Relaxed structures: Fm-3m HoTe(100) on F-43m ZnSe(110)

6 cells of HoTe(100) on 5 of ZnSe(110), with [01-3] along [1-11]; the film is strained by +3.6% and −2.3% in the plane and +0.1% along its normal. The learned potential PET-MAD placed the film on the substrate, for up to three pairs of terminations. DFT then relaxed up to 6 Å on each side of the interface, with the rest of the substrate held and the rest of the film rigid, and the same atoms of each slab alone.

The interface (24 Ho, 50 Se, 24 Te and 50 Zn atoms), relaxed in r2SCAN+rVV10:
148
Lattice="-7.9828 5.6447 0 -3.9914 -11.2894 0 0 0 44.8" pbc="T T F"
Se -7.986 -6.933 6.977
Se -3.995 -6.933 6.977
Se -7.986 -1.288 6.977
Se -3.995 -1.288 6.977
Se -7.986 4.356 6.977
Zn -5.992 -8.054 7.609
Zn -9.983 -2.409 7.609
Zn -5.992 -2.409 7.609
Zn -2 -2.409 7.609
Zn -5.992 3.236 7.609
Zn -7.982 -5.657 9.046
Zn -3.991 -5.657 9.046
Zn -7.982 -0.012 9.046
Zn -3.991 -0.012 9.046
Zn -7.982 5.633 9.046
Se -9.979 -4.237 9.147
Se -5.988 -4.237 9.147
Se -1.996 -4.237 9.147
Se -5.988 1.408 9.147
Se -1.996 1.408 9.147
Zn -5.986 -8.457 11.145
Se -7.982 -7.038 11.102
Se -3.991 -7.038 11.102
Zn -9.977 -2.812 11.145
Zn -5.986 -2.812 11.145
Zn -1.994 -2.812 11.145
Se -7.982 -1.393 11.102
Se -3.991 -1.393 11.102
Zn -5.986 2.833 11.145
Se -7.982 4.252 11.102
Zn -7.983 -5.645 13.115
Zn -3.991 -5.645 13.115
Se -9.979 -4.234 13.115
Se -5.987 -4.234 13.115
Se -1.996 -4.234 13.115
Zn -7.983 0 13.115
Zn -3.991 0 13.115
Zn 0 0 13.115
Se -5.987 1.411 13.115
Se -1.996 1.411 13.115
Zn -5.987 -8.467 15.111
Se -7.983 -7.056 15.111
Se -3.991 -7.056 15.111
Zn -9.979 -2.822 15.111
Zn -5.987 -2.822 15.111
Zn -1.996 -2.822 15.111
Se -7.983 -1.411 15.111
Se -3.991 -1.411 15.111
Zn -5.987 2.822 15.111
Se -7.983 4.234 15.111
Zn -7.983 -5.645 17.106
Zn -3.991 -5.645 17.106
Se -9.979 -4.234 17.106
Se -5.987 -4.234 17.106
Se -1.996 -4.234 17.106
Zn -7.983 0 17.106
Zn -3.991 0 17.106
Zn 0 0 17.106
Se -5.987 1.411 17.106
Se -1.996 1.411 17.106
Zn -5.987 -8.467 19.102
Se -7.983 -7.056 19.102
Se -3.991 -7.056 19.102
Zn -9.979 -2.822 19.102
Zn -5.987 -2.822 19.102
Zn -1.996 -2.822 19.102
Se -7.983 -1.411 19.102
Se -3.991 -1.411 19.102
Zn -5.987 2.822 19.102
Se -7.983 4.234 19.102
Zn -7.988 -5.621 21.037
Zn -3.983 -5.578 21.042
Se -5.945 -9.903 21.101
Se -9.999 -4.255 21.053
Se -6 -4.178 21.131
Se -2.01 -4.16 21.147
Zn -3.994 0.022 21.091
Zn -8.003 0.068 21.057
Se -5.996 1.433 21.136
Zn -7.979 5.55 21.17
Se -8.018 -7.281 22.869
Se -3.935 -7.029 23.019
Zn -9.855 -2.761 22.963
Zn -6.033 -2.603 23.048
Zn -5.886 -8.477 23.09
Se -8.012 -1.228 23.128
Zn -1.984 -2.785 23.215
Se -3.954 -1.301 23.161
Se -7.985 4.253 23.239
Zn -6.128 2.694 23.292
Zn -8.027 -5.454 24.255
Zn -4.028 -5.319 24.648
Zn -3.82 0.546 24.775
Se -9.942 -4.249 24.874
Se -6.13 -4.183 24.97
Se -5.81 -9.52 25.243
Se -2.242 -3.998 25.345
Se -6.011 1.268 25.319
Zn -8.526 -0.679 25.564
Zn -7.949 5.309 25.613
Ho -8.148 -3.731 26.882
Te -8.509 -6.953 27.866
Ho -5.815 -8.407 28.059
Te -4.502 -5.622 28.088
Ho -3.296 -2.918 28.076
Te -2.615 -0.013 28.077
Ho -5.45 1.312 28.092
Te -10.8 -3.463 28.229
Te -6.277 -1.691 28.175
Te -8.352 2.062 28.18
Ho -9.44 -0.709 28.369
Ho -7.537 4.899 28.408
Ho -8.511 -7.337 30.939
Ho -4.538 -5.455 31.101
Ho -6.491 -1.694 31.149
Ho -2.54 0.229 31.059
Ho -8.444 2.078 31.144
Ho -10.518 -3.56 31.168
Te -5.54 -8.26 31.295
Te -3.483 -2.643 31.284
Te -5.494 1.143 31.321
Te -7.52 -4.515 31.352
Te -9.498 -0.742 31.422
Te -7.521 4.913 31.457
Te -8.537 -7.334 34.157
Te -4.545 -5.452 34.157
Te -10.532 -3.571 34.157
Te -6.541 -1.689 34.157
Te -2.55 0.192 34.157
Te -8.537 2.074 34.157
Ho -5.539 -8.278 34.66
Ho -7.535 -4.515 34.66
Ho -3.544 -2.633 34.66
Ho -9.531 -0.752 34.66
Ho -5.539 1.13 34.66
Ho -7.535 4.893 34.66
Ho -8.532 -7.332 37.102
Ho -4.54 -5.45 37.102
Ho -10.527 -3.569 37.102
Ho -6.536 -1.687 37.102
Ho -2.545 0.194 37.102
Ho -8.532 2.076 37.102
Te -5.54 -8.273 37.765
Te -7.535 -4.51 37.765
Te -3.544 -2.628 37.765
Te -9.531 -0.747 37.765
Te -5.54 1.135 37.765
Te -7.535 4.898 37.765

The strained slab of Fm-3m HoTe(100) alone (24 Ho and 24 Te atoms), relaxed in r2SCAN+rVV10:
48
Lattice="-7.9828 5.6447 0 -3.9914 -11.2894 0 0 0 23.04" pbc="T T F"
Te -8.519 -7.283 6.554
Te -4.525 -5.402 6.558
Te -10.515 -3.52 6.557
Te -6.523 -1.639 6.553
Te -2.528 0.243 6.554
Te -8.518 2.124 6.558
Ho -5.527 -8.223 7.265
Ho -7.52 -4.461 7.266
Ho -3.531 -2.577 7.265
Ho -9.514 -0.698 7.265
Ho -5.521 1.183 7.266
Ho -7.518 4.947 7.264
Ho -8.516 -7.285 9.632
Ho -4.529 -5.403 9.634
Ho -10.511 -3.522 9.633
Ho -6.52 -1.639 9.631
Ho -2.537 0.243 9.631
Ho -8.517 2.124 9.633
Te -5.524 -8.226 10.239
Te -7.521 -4.46 10.24
Te -3.529 -2.58 10.239
Te -9.517 -0.698 10.238
Te -5.527 1.185 10.24
Te -7.523 4.948 10.238
Te -8.528 -7.282 12.905
Te -4.537 -5.401 12.905
Te -10.524 -3.519 12.905
Te -6.533 -1.637 12.905
Te -2.541 0.244 12.905
Te -8.528 2.126 12.905
Ho -5.531 -8.226 13.408
Ho -7.527 -4.463 13.408
Ho -3.535 -2.582 13.408
Ho -9.522 -0.7 13.408
Ho -5.531 1.181 13.408
Ho -7.527 4.945 13.408
Ho -8.524 -7.28 15.85
Ho -4.532 -5.399 15.85
Ho -10.519 -3.517 15.85
Ho -6.528 -1.636 15.85
Ho -2.537 0.246 15.85
Ho -8.524 2.127 15.85
Te -5.531 -8.222 16.513
Te -7.527 -4.458 16.513
Te -3.536 -2.577 16.513
Te -9.523 -0.695 16.513
Te -5.531 1.186 16.513
Te -7.527 4.949 16.513
